Relaxed structures from a DFT study of an O vacancy holding one H in amorphous In-Zn oxide (In:Zn = 5:1)

They can include metastable forms and reference structures, such as a clean host or a free molecule. Learned potentials proposed many of the starting structures, and made any amorphous part.

A periodic cell (HIn60O101Zn12, charge +1), relaxed in r2SCAN:
174
Lattice="13.2563 0 0 0 13.2563 0 0 0 13.2563" pbc="T T T"
O 3.226 12.348 0.048
O 2.392 2.028 0.06
In 7.994 5.526 0.07
In 1.513 8.331 0.14
O 9.99 1.574 0.19
In 11.857 6.121 0.181
In 0.894 3.476 0.699
O 10.744 11.958 0.697
In 11.855 0.635 0.924
O 7.315 7.378 0.912
O 11.321 8.147 0.945
O 3.079 9.682 0.937
In 3.953 5.333 1.045
O 0.199 9.835 1.043
In 4.122 1.111 1.107
O 9.818 5.914 1.052
O 7.712 3.536 1.198
Zn 9.291 8.169 1.23
O 0.645 13.043 1.161
O 2.67 7 1.274
In 1.729 11.277 1.357
In 6.317 11.103 1.511
O 12.989 2.236 1.899
O 2.334 4.282 1.928
O 4.81 3.11 1.98
O 12.91 5.133 1.958
In 9.257 2.304 2.064
O 5.261 12.873 2.316
Zn 1.35 5.956 2.627
In 3.535 8.515 2.607
O 7.959 11.772 2.575
O 10.532 0.681 2.75
O 5.633 9.368 2.736
O 4.736 6.542 2.777
In 10.078 11.75 2.802
O 2.931 1.187 2.86
In 6.688 7.27 2.936
In 12.283 8.568 2.851
In 6.555 3.659 3.029
In 0.847 0.721 3.07
O 0.892 7.781 3.053
O 8.699 7.819 3.108
O 10.622 9.791 3.102
O 10.229 3.774 3.217
In 9.601 5.792 3.164
O 2.485 11.095 3.308
In 12.281 3.667 3.352
In 3.3 3.318 3.543
O 7.544 5.404 3.505
O 7.683 1.909 3.571
O 12.734 12.352 3.593
In 6.91 13.212 3.642
O 11.156 7.061 4.103
In 3.721 12.759 4.076
O 2.345 5.257 4.367
O 12.89 1.868 4.492
O 5.057 4.154 4.553
O 3.149 8.333 4.665
In 9.666 8.724 4.725
In 0.83 11.165 4.669
In 11.417 0.363 4.786
In 4.048 6.406 4.825
In 6.014 9.703 4.793
O 5.365 11.636 4.878
O 10.125 12.06 4.886
O 1.803 13.082 4.922
Zn 1.253 7.919 4.97
O 13.004 9.318 4.965
O 12.531 4.576 5.244
O 2.249 2.703 5.262
O 5.867 7.679 5.265
O 7.984 9.885 5.253
O 4.762 0.897 5.469
O 7.688 13.136 5.534
In 8.34 1.772 6.043
O 8.054 3.771 5.967
In 1.296 4.476 6.108
In 11.731 6.426 6.082
In 0.865 1.203 6.152
O 10.441 1.74 6.232
O 9.532 6.963 6.245
In 6.127 4.547 6.259
O 0.876 6.562 6.405
In 8.899 11.398 6.407
Zn 11.625 3.301 6.535
In 3.668 2.188 6.716
O 10.252 9.675 6.659
O 1.126 10.778 6.718
In 5.847 12.808 6.691
O 12.539 13.107 6.692
O 4.378 5.93 6.867
In 12.371 9.727 6.984
O 0.066 2.788 7.307
In 8.962 5.109 7.302
O 11.001 4.85 7.529
In 5.697 7.479 7.483
O 5.202 3.24 7.575
O 7.043 5.851 7.588
O 12.093 7.774 7.693
O 7.172 11.551 7.714
O 2.359 0.913 7.773
O 7.251 1.116 7.816
O 2.456 3.791 7.822
In 2.801 10.322 7.841
In 9.143 8.217 7.9
O 4.413 11.748 7.854
In 11.154 0.693 8.101
Zn 0.463 12.317 8.187
O 9.81 12.258 8.246
O 7.125 8.706 8.276
In 0.738 7.067 8.437
O 4.351 8.929 8.401
In 3.928 4.903 8.752
O 12.454 10.841 8.778
H 9.966 1.658 9.021
In 1.235 2.215 9.03
O 1.571 8.885 8.989
O 7.926 3.685 9.125
O 9.252 6.329 9.146
In 6.06 10.358 9.089
In 6.214 2.377 9.202
In 8.003 12.917 9.241
O 12.919 0.658 9.315
O 1.927 11.609 9.292
O 13.125 5.655 9.616
In 3.691 12.764 9.62
In 11.117 5.462 9.729
O 5.345 6.186 9.718
O 2.506 6.314 9.68
O 9.613 9.132 9.658
In 10.639 10.853 9.829
O 5.622 0.442 9.923
In 7.364 5.608 9.976
O 4.725 3.51 10.23
In 3.349 8.199 10.167
O 7.586 11.191 10.371
O 10.978 3.499 10.452
In 0.599 10.271 10.474
O 4.535 10.933 10.501
O 2.613 0.954 10.671
In 9.095 2.827 10.721
O 1.267 3.307 10.745
O 8.132 0.994 10.982
O 10.477 12.54 11.026
Zn 12.312 13.139 11.017
In 1.178 5.422 11.264
In 9.591 7.995 11.344
O 11.887 9.717 11.26
Zn 12.517 2.918 11.393
In 3.34 2.778 11.568
Zn 4.678 5.853 11.551
O 10.756 6.359 11.618
O 7.702 7.008 11.562
O 2.189 9.367 11.619
O 7.789 4.131 11.738
Zn 6.294 0.319 11.769
O 0.359 11.899 11.776
O 4.52 7.868 11.873
Zn 7.71 10.577 12.149
O 12.791 1.271 12.342
O 3.065 4.864 12.279
In 1.544 0.243 12.415
In 3.984 10.393 12.407
O 0.367 6.958 12.465
O 12.936 4.391 12.585
In 9.244 13.084 12.604
O 5.231 1.736 12.665
Zn 6.279 7.994 12.657
O 9.23 9.479 12.847
Zn 6.359 3.264 12.994
O 7.302 12.417 13.036
O 5.691 5.17 13.136
O 6.013 9.983 13.052
In 11.572 10.096 13.248

A periodic cell (HIn60O101Zn12, charge +1), relaxed in HSE06:
174
Lattice="13.2563 0 0 0 13.2563 0 0 0 13.2563" pbc="T T T"
In 8.007 5.524 0.044
O 2.393 2.029 0.065
O 3.213 12.313 0.05
O 10.005 1.552 0.202
In 11.868 6.14 0.161
In 1.519 8.325 0.162
In 0.892 3.486 0.709
O 10.767 11.937 0.706
In 11.869 0.629 0.944
O 7.319 7.353 0.886
In 3.944 5.316 1.037
O 9.833 5.953 1.015
O 11.339 8.178 0.954
O 3.092 9.664 0.963
O 0.231 9.844 1.024
In 4.137 1.154 1.134
O 7.734 3.604 1.176
Zn 9.297 8.165 1.188
O 0.65 13.036 1.181
O 2.684 6.992 1.285
In 1.748 11.273 1.367
In 6.329 11.108 1.53
O 13.011 2.233 1.903
O 2.34 4.275 1.931
O 12.915 5.114 1.944
In 9.266 2.32 2.033
O 4.816 3.152 1.991
O 5.286 12.879 2.337
Zn 1.35 5.949 2.627
In 3.605 8.472 2.579
O 7.964 11.771 2.589
O 10.541 0.679 2.737
O 5.671 9.356 2.741
O 4.776 6.536 2.77
In 10.083 11.756 2.805
O 2.95 1.204 2.867
In 6.719 7.266 2.903
In 12.262 8.573 2.871
In 6.576 3.695 3.009
In 0.859 0.725 3.075
In 9.62 5.808 3.117
O 0.832 7.749 3.052
O 8.712 7.841 3.079
O 10.246 3.797 3.157
O 10.648 9.82 3.167
In 12.282 3.669 3.341
O 2.469 11.159 3.315
O 7.667 1.924 3.415
O 7.583 5.421 3.493
In 6.961 0 3.614
In 3.319 3.341 3.557
O 12.736 12.375 3.622
O 11.133 7.062 4.111
In 3.726 12.771 4.086
O 2.381 5.262 4.367
O 12.869 1.882 4.479
O 5.094 4.163 4.549
O 3.156 8.304 4.602
In 9.648 8.728 4.723
In 0.841 11.204 4.686
In 11.405 0.377 4.776
In 4.08 6.406 4.824
In 6.019 9.699 4.794
Zn 1.265 7.925 4.948
O 5.31 11.593 4.921
O 10.059 12.129 4.877
O 1.798 13.127 4.916
O 13.041 9.352 4.974
O 12.541 4.594 5.226
O 2.248 2.722 5.256
O 5.845 7.701 5.299
O 7.982 9.89 5.255
O 4.713 0.864 5.52
O 7.633 13.215 5.535
O 8.039 3.732 6.005
In 0.827 1.23 6.131
In 1.307 4.491 6.091
In 11.742 6.436 6.069
In 8.357 1.757 6.233
O 9.525 7.01 6.25
O 10.443 1.74 6.252
In 6.103 4.487 6.297
O 0.899 6.56 6.409
In 8.894 11.403 6.4
Zn 11.619 3.322 6.526
O 10.253 9.693 6.65
In 3.616 2.157 6.732
O 1.165 10.8 6.722
In 5.827 12.773 6.682
O 12.533 13.116 6.679
O 4.385 5.906 6.866
In 12.376 9.743 6.969
In 8.952 5.169 7.237
O 0.052 2.812 7.292
O 10.975 4.878 7.494
In 5.691 7.459 7.487
O 5.168 3.177 7.579
O 7.031 5.83 7.566
O 12.123 7.789 7.644
O 7.175 11.542 7.694
O 2.27 0.922 7.76
O 2.439 3.795 7.81
O 7.237 1.075 7.896
In 9.126 8.249 7.895
In 2.811 10.332 7.865
O 4.431 11.747 7.918
In 11.157 0.661 8.098
Zn 0.498 12.334 8.181
O 7.111 8.693 8.276
O 9.804 12.246 8.252
In 0.737 7.079 8.428
O 4.344 8.917 8.401
In 3.899 4.896 8.748
O 12.475 10.843 8.758
H 9.954 1.651 8.978
In 1.187 2.231 9.006
O 1.576 8.885 8.999
O 7.847 3.64 9.14
O 9.236 6.307 9.126
In 6.044 10.351 9.07
In 6.152 2.346 9.232
O 12.902 0.66 9.306
O 1.947 11.604 9.311
In 8.007 12.875 9.266
O 13.1 5.701 9.621
O 9.658 9.118 9.646
In 11.099 5.457 9.721
O 5.345 6.136 9.702
O 2.498 6.317 9.684
In 3.714 12.72 9.713
In 10.684 10.833 9.825
O 5.608 0.436 9.992
In 7.357 5.58 9.957
O 4.659 3.486 10.221
In 3.337 8.203 10.17
O 7.548 11.159 10.357
O 10.941 3.505 10.455
In 0.628 10.283 10.482
O 4.532 10.881 10.527
O 2.618 0.927 10.702
In 9.06 2.82 10.686
O 1.238 3.301 10.718
O 8.171 0.966 10.992
O 10.494 12.499 11.03
Zn 12.325 13.136 11.021
In 1.157 5.42 11.253
In 9.56 7.979 11.32
O 11.933 9.741 11.259
Zn 12.478 2.915 11.419
Zn 4.648 5.837 11.534
O 7.696 6.989 11.534
In 3.283 2.773 11.556
O 10.772 6.387 11.597
O 2.191 9.351 11.638
O 7.795 4.136 11.726
Zn 6.334 0.333 11.818
O 4.523 7.853 11.846
O 0.384 11.912 11.768
Zn 7.693 10.572 12.147
O 3.028 4.851 12.273
In 1.548 0.237 12.443
O 12.781 1.262 12.357
In 3.979 10.373 12.431
O 0.39 6.942 12.494
O 12.943 4.389 12.585
Zn 6.274 7.98 12.643
In 9.285 13.073 12.604
O 5.26 1.73 12.713
O 9.223 9.452 12.81
Zn 6.355 3.289 13.005
O 7.36 12.396 13.042
O 5.662 5.176 13.121
O 6.003 9.989 13.084
In 11.613 10.098 13.239

A periodic cell (In60O102Zn12), relaxed in r2SCAN:
174
Lattice="13.2563 0 0 0 13.2563 0 0 0 13.2563" pbc="T T T"
O 3.229 12.303 0.002
O 2.402 2.018 0.088
O 10.045 1.581 0.2
In 11.874 6.139 0.17
In 1.554 8.318 0.162
In 0.906 3.507 0.682
O 10.764 11.968 0.679
In 11.882 0.642 0.938
O 7.354 7.373 0.901
O 11.364 8.176 0.925
In 3.993 5.297 1.037
O 9.861 5.965 1.031
O 3.116 9.666 0.957
O 0.241 9.848 1.049
O 7.762 3.678 1.146
In 4.192 1.214 1.158
Zn 9.328 8.187 1.207
O 0.678 13.04 1.163
O 2.728 6.985 1.28
In 1.786 11.278 1.367
In 6.344 11.174 1.536
O 13.023 2.247 1.884
O 2.326 4.29 1.941
O 12.927 5.152 1.949
In 9.262 2.332 2.016
O 4.804 3.254 1.971
O 5.291 12.928 2.354
Zn 1.381 5.964 2.619
In 3.618 8.489 2.596
O 10.555 0.688 2.739
O 5.682 9.387 2.735
O 7.962 11.771 2.682
O 4.807 6.531 2.771
In 12.333 8.601 2.828
In 10.08 11.769 2.781
O 2.978 1.252 2.875
In 6.749 7.278 2.937
In 6.594 3.721 2.991
O 0.928 7.785 3.036
In 0.9 0.749 3.058
In 9.652 5.812 3.136
O 8.752 7.845 3.089
O 10.667 9.818 3.065
O 7.587 1.892 3.226
O 10.263 3.793 3.172
In 12.311 3.676 3.339
O 2.546 11.138 3.316
In 3.324 3.371 3.569
O 7.611 5.424 3.574
O 12.79 12.387 3.584
In 6.993 0.011 3.769
O 11.21 7.083 4.08
In 3.791 12.796 4.072
O 2.396 5.281 4.374
O 12.929 1.885 4.471
O 5.114 4.164 4.57
O 3.201 8.327 4.645
In 11.428 0.388 4.747
In 9.726 8.762 4.697
In 0.88 11.214 4.673
In 4.124 6.405 4.823
In 6.079 9.736 4.779
Zn 1.309 7.947 4.95
O 13.059 9.351 4.938
O 5.484 11.692 4.886
O 10.179 12.045 4.863
O 1.865 13.121 4.913
O 12.584 4.593 5.23
O 2.273 2.729 5.278
O 5.908 7.718 5.252
O 8.039 9.89 5.268
O 4.784 0.904 5.483
O 7.809 0.071 5.674
In 0.88 1.217 6.136
O 8.106 3.661 6.054
In 1.333 4.502 6.11
In 11.798 6.459 6.056
O 10.572 1.726 6.235
O 9.581 7.019 6.204
In 6.168 4.449 6.307
O 0.912 6.591 6.397
In 8.946 11.43 6.391
Zn 11.661 3.323 6.527
O 10.309 9.681 6.626
O 12.636 13.032 6.645
In 3.671 2.165 6.731
O 1.207 10.763 6.703
In 5.899 12.832 6.736
In 8.49 1.782 6.769
O 4.398 5.935 6.858
In 12.418 9.754 6.957
In 8.995 5.196 7.183
O 0.071 2.768 7.319
O 11.025 4.888 7.479
O 7.071 5.874 7.504
In 5.724 7.485 7.463
O 5.137 3.255 7.645
O 12.137 7.804 7.672
O 7.27 11.567 7.731
O 2.345 0.909 7.779
O 2.429 3.811 7.839
In 2.863 10.326 7.844
In 9.166 8.259 7.871
O 4.47 11.76 7.897
In 11.23 0.614 8.045
O 6.921 1.014 8.002
O 9.943 12.138 8.213
Zn 0.529 12.312 8.169
O 7.152 8.715 8.273
In 0.766 7.095 8.438
O 4.385 8.923 8.362
O 9.471 1.489 8.732
In 3.91 4.943 8.729
O 12.536 10.821 8.777
In 1.226 2.215 9.043
O 1.621 8.898 8.996
O 7.716 3.672 9.078
O 9.257 6.31 9.09
In 6.12 10.397 9.08
O 12.899 0.649 9.313
O 1.955 11.602 9.3
In 8.198 12.961 9.286
In 6.044 2.363 9.351
O 13.123 5.695 9.61
O 9.629 9.141 9.646
In 11.115 5.444 9.702
O 5.357 6.219 9.675
O 2.517 6.343 9.698
In 3.68 12.736 9.69
In 10.713 10.831 9.816
In 7.37 5.613 9.941
O 5.418 0.512 10.171
In 3.408 8.232 10.161
O 4.643 3.616 10.305
O 10.975 3.46 10.361
O 7.577 11.27 10.406
In 9.059 2.766 10.48
In 0.639 10.261 10.483
O 4.521 10.822 10.476
O 2.529 0.967 10.667
O 1.237 3.326 10.749
O 10.447 12.547 10.987
Zn 12.295 13.141 11.023
O 8.076 0.998 11.103
In 1.172 5.435 11.256
In 9.619 8.011 11.334
O 11.912 9.696 11.257
Zn 12.469 2.919 11.398
Zn 4.664 5.824 11.512
O 7.727 7.033 11.529
In 3.287 2.776 11.589
O 10.767 6.358 11.592
O 2.205 9.356 11.64
O 7.865 4.149 11.659
O 0.334 11.893 11.773
Zn 6.302 0.308 11.873
O 4.54 7.858 11.878
Zn 7.725 10.59 12.164
O 12.794 1.27 12.337
O 3.024 4.865 12.312
In 1.544 0.229 12.431
In 4.02 10.37 12.422
O 0.389 6.962 12.482
O 12.91 4.394 12.577
In 9.255 13.123 12.607
O 5.271 1.804 12.724
Zn 6.294 7.984 12.664
O 9.257 9.49 12.835
Zn 6.445 3.316 12.924
O 5.708 5.199 13.072
O 6.041 9.993 13.086
O 7.336 12.405 13.118
In 11.618 10.12 13.242
In 8.06 5.552 13.253

A periodic cell (HIn60O101Zn12, charge +1), relaxed in r2SCAN:
174
Lattice="13.2563 0 0 0 13.2563 0 0 0 13.2563" pbc="T T T"
In 11.562 10.078 0.002
O 2.408 2.05 0.062
In 7.969 5.54 0.091
In 1.5 8.33 0.119
O 3.254 12.364 0.058
O 9.997 1.595 0.175
In 11.845 6.096 0.187
In 0.875 3.466 0.695
O 10.751 11.964 0.684
In 11.862 0.64 0.937
O 7.314 7.409 0.902
O 11.319 8.126 0.946
O 3.067 9.691 0.912
In 4.125 1.098 1.099
In 3.929 5.354 1.053
O 9.799 5.913 1.056
O 0.189 9.818 1.058
O 7.705 3.511 1.205
Zn 9.291 8.176 1.237
O 0.66 13.063 1.175
O 2.647 7.018 1.278
In 1.711 11.282 1.326
In 6.314 11.09 1.484
O 12.985 2.239 1.921
O 2.312 4.291 1.924
O 4.795 3.118 1.957
O 12.891 5.123 1.954
In 9.256 2.302 2.064
O 5.256 12.854 2.29
O 7.959 11.75 2.549
Zn 1.327 5.956 2.626
In 3.498 8.551 2.611
O 10.525 0.679 2.749
O 5.619 9.375 2.727
O 4.712 6.567 2.779
In 10.074 11.753 2.795
O 2.936 1.188 2.858
In 6.668 7.291 2.913
In 12.281 8.567 2.851
In 6.525 3.675 3.014
In 0.851 0.727 3.084
O 0.885 7.773 3.078
O 8.683 7.829 3.113
O 10.617 9.791 3.086
O 10.213 3.781 3.211
In 9.585 5.8 3.167
O 2.481 11.083 3.283
In 12.264 3.663 3.368
O 7.52 5.42 3.449
In 3.288 3.322 3.53
O 7.628 1.901 3.586
O 12.741 12.343 3.592
In 6.884 13.158 3.621
O 11.143 7.066 4.101
In 3.712 12.755 4.057
O 2.343 5.265 4.366
O 12.883 1.861 4.518
O 5.038 4.153 4.542
O 3.134 8.369 4.676
In 9.658 8.735 4.724
In 0.842 11.148 4.656
In 11.446 0.324 4.804
In 4.023 6.442 4.821
In 6.021 9.703 4.784
O 5.346 11.628 4.857
O 10.127 12.057 4.887
O 1.803 13.075 4.922
Zn 1.241 7.918 4.99
O 12.998 9.322 4.973
O 12.55 4.588 5.245
O 2.252 2.7 5.258
O 5.863 7.682 5.27
O 7.985 9.909 5.252
O 4.792 0.907 5.431
O 7.675 13.104 5.502
In 8.091 1.839 5.843
O 10.271 1.982 5.889
O 7.984 3.849 5.923
In 1.322 4.483 6.115
In 11.718 6.428 6.076
In 0.88 1.197 6.171
In 6.082 4.631 6.248
O 9.518 6.951 6.245
O 0.884 6.561 6.417
In 8.912 11.411 6.427
Zn 11.709 3.33 6.579
In 3.704 2.202 6.687
O 10.247 9.673 6.659
O 1.115 10.808 6.722
In 5.829 12.791 6.67
O 12.495 13.197 6.748
H 10.253 1.625 6.816
O 4.365 5.966 6.869
In 12.363 9.731 6.992
O 0.124 2.806 7.328
In 8.944 5.092 7.308
O 10.988 4.847 7.526
In 5.701 7.508 7.488
O 5.218 3.276 7.559
O 7.032 5.866 7.633
O 7.223 1.144 7.737
O 12.083 7.772 7.684
O 7.159 11.554 7.704
O 2.422 0.912 7.762
O 2.492 3.788 7.82
In 2.8 10.316 7.834
O 4.408 11.74 7.838
In 9.161 8.202 7.908
Zn 0.474 12.297 8.168
O 7.144 8.713 8.286
O 9.801 12.253 8.297
In 11.227 0.714 8.438
In 0.718 7.06 8.445
O 4.361 8.939 8.417
In 3.938 4.911 8.762
O 12.45 10.847 8.785
In 1.317 2.201 9.043
O 1.569 8.878 8.97
O 7.97 3.676 9.147
In 6.081 10.358 9.105
In 6.238 2.393 9.17
O 9.259 6.309 9.153
In 7.964 12.936 9.202
O 1.947 11.599 9.296
O 13.082 0.594 9.426
O 13.109 5.639 9.62
In 3.714 12.771 9.599
In 11.107 5.396 9.723
O 5.329 6.206 9.737
O 2.488 6.303 9.679
O 9.661 9.088 9.669
In 10.616 10.85 9.838
O 5.681 0.438 9.894
In 7.354 5.615 9.966
O 4.754 3.512 10.225
In 3.348 8.174 10.156
O 10.987 3.359 10.34
O 7.645 11.184 10.353
In 0.613 10.272 10.466
O 4.576 10.976 10.511
O 2.674 0.969 10.674
In 9.083 2.864 10.822
O 1.289 3.304 10.754
O 8.182 0.998 10.946
O 10.549 12.588 11
Zn 12.405 13.053 11.116
In 1.17 5.412 11.264
In 9.597 7.949 11.347
O 11.907 9.754 11.267
Zn 12.535 2.882 11.366
In 3.373 2.799 11.579
Zn 4.687 5.873 11.573
O 10.73 6.28 11.622
O 7.694 7.005 11.559
O 2.196 9.346 11.598
Zn 6.316 0.325 11.756
O 7.755 4.152 11.762
O 4.52 7.889 11.874
O 0.467 11.849 11.86
Zn 7.738 10.584 12.137
O 3.073 4.881 12.279
In 1.596 0.263 12.42
O 12.826 1.266 12.369
In 3.985 10.388 12.388
O 0.353 6.939 12.468
O 12.91 4.362 12.569
Zn 6.287 8.014 12.637
In 9.276 13.093 12.574
O 5.241 1.729 12.657
O 9.252 9.464 12.835
Zn 6.332 3.269 13.021
O 6.026 9.993 13.021
O 7.333 12.427 13.012
O 5.686 5.183 13.166

A periodic cell (HIn60O101Zn12, charge +1), relaxed in HSE06:
174
Lattice="13.2563 0 0 0 13.2563 0 0 0 13.2563" pbc="T T T"
O 2.405 2.048 0.065
In 7.977 5.518 0.074
In 1.504 8.338 0.139
O 3.237 12.352 0.074
O 10.002 1.557 0.213
In 11.864 6.117 0.167
In 0.888 3.481 0.717
O 10.769 11.939 0.709
O 7.313 7.37 0.88
O 3.081 9.692 0.938
In 11.871 0.631 0.954
In 3.918 5.385 1.025
O 9.812 5.939 1.019
O 11.329 8.156 0.952
O 0.213 9.83 1.038
In 4.132 1.108 1.115
O 7.727 3.522 1.215
Zn 9.291 8.164 1.195
O 0.654 13.051 1.19
O 2.652 7.032 1.296
In 1.721 11.282 1.35
In 6.337 11.095 1.49
O 13.009 2.235 1.923
O 2.362 4.287 1.914
O 12.916 5.095 1.946
O 4.839 3.054 2.014
In 9.274 2.303 2.071
O 5.282 12.849 2.302
O 7.968 11.767 2.55
Zn 1.337 5.948 2.637
In 3.574 8.528 2.583
O 5.663 9.372 2.725
O 10.541 0.674 2.753
O 4.747 6.575 2.76
In 10.08 11.755 2.808
O 2.939 1.178 2.857
In 6.697 7.281 2.889
In 12.254 8.571 2.869
In 6.556 3.685 3.025
In 0.859 0.724 3.089
In 9.605 5.811 3.122
O 0.812 7.737 3.078
O 8.694 7.844 3.086
O 10.24 3.803 3.16
O 10.635 9.812 3.153
O 2.464 11.136 3.298
In 12.275 3.659 3.363
O 7.559 5.427 3.431
In 3.322 3.327 3.533
O 7.658 1.916 3.585
O 12.75 12.357 3.621
In 6.911 13.195 3.595
O 11.116 7.06 4.111
In 3.711 12.765 4.072
O 2.373 5.265 4.356
O 12.878 1.87 4.504
O 5.069 4.197 4.535
O 3.136 8.336 4.607
In 9.639 8.729 4.726
In 0.853 11.178 4.683
In 11.449 0.332 4.804
In 4.048 6.438 4.809
In 6.033 9.71 4.778
O 5.293 11.595 4.892
O 10.083 12.113 4.888
O 1.803 13.106 4.931
Zn 1.247 7.92 4.966
O 13.027 9.35 4.982
O 2.262 2.717 5.242
O 12.56 4.608 5.231
O 5.84 7.712 5.29
O 7.987 9.911 5.253
O 4.755 0.887 5.47
O 7.625 13.123 5.49
In 8.096 1.825 5.885
O 10.26 2.001 5.858
O 7.962 3.829 5.959
In 1.335 4.495 6.094
In 11.719 6.434 6.069
In 0.855 1.219 6.157
In 6.062 4.599 6.284
O 9.512 6.989 6.259
O 0.924 6.559 6.421
In 8.914 11.41 6.426
Zn 11.704 3.355 6.572
In 3.661 2.184 6.699
O 10.248 9.675 6.653
O 1.15 10.805 6.729
In 5.813 12.77 6.665
O 12.498 13.205 6.73
H 10.268 1.667 6.786
O 4.371 5.959 6.864
In 12.365 9.732 6.977
O 0.123 2.83 7.305
In 8.937 5.139 7.265
O 10.967 4.873 7.504
In 5.691 7.504 7.485
O 5.185 3.238 7.553
O 7.028 5.871 7.611
O 12.121 7.774 7.639
O 7.157 11.55 7.684
O 2.361 0.93 7.758
O 7.213 1.122 7.759
O 2.478 3.799 7.802
In 9.13 8.231 7.907
In 2.802 10.324 7.869
O 4.419 11.739 7.89
Zn 0.473 12.306 8.17
O 7.12 8.717 8.283
O 9.796 12.205 8.312
In 11.193 0.727 8.411
In 0.733 7.069 8.433
O 4.35 8.93 8.43
In 3.912 4.905 8.755
O 12.47 10.826 8.769
In 1.269 2.209 9.025
O 1.578 8.874 8.998
O 9.246 6.297 9.141
In 6.051 10.371 9.084
In 6.19 2.368 9.167
O 7.896 3.659 9.154
In 7.975 12.913 9.195
O 1.95 11.602 9.307
O 13.051 0.6 9.405
O 13.096 5.689 9.628
In 11.101 5.416 9.721
O 5.335 6.15 9.721
O 2.491 6.306 9.684
O 9.677 9.084 9.663
In 3.717 12.75 9.66
In 10.658 10.831 9.828
O 5.661 0.442 9.922
In 7.35 5.597 9.952
O 4.695 3.482 10.207
In 3.341 8.176 10.176
O 7.569 11.189 10.34
O 10.954 3.416 10.39
In 0.635 10.281 10.477
O 4.552 10.949 10.533
O 2.662 0.945 10.701
O 1.267 3.301 10.727
In 9.053 2.856 10.758
O 8.212 0.976 10.938
O 10.553 12.521 11.037
Zn 12.398 13.065 11.099
In 1.16 5.41 11.254
In 9.566 7.942 11.328
O 11.943 9.765 11.268
Zn 12.505 2.889 11.399
O 7.689 6.979 11.541
In 3.332 2.785 11.569
Zn 4.677 5.829 11.551
O 10.761 6.332 11.604
O 2.206 9.347 11.624
Zn 6.345 0.331 11.767
O 7.767 4.135 11.765
O 0.472 11.869 11.841
O 4.519 7.836 11.863
Zn 7.716 10.581 12.119
O 3.048 4.867 12.271
In 1.582 0.261 12.445
O 12.806 1.258 12.378
In 3.971 10.409 12.415
O 0.385 6.928 12.496
O 12.936 4.368 12.579
Zn 6.277 7.999 12.629
In 9.301 13.085 12.581
O 5.253 1.711 12.685
O 9.231 9.443 12.803
Zn 6.337 3.258 13.049
O 6.007 9.997 13.042
O 7.372 12.411 13.009
O 5.664 5.157 13.169
In 11.592 10.086 13.247
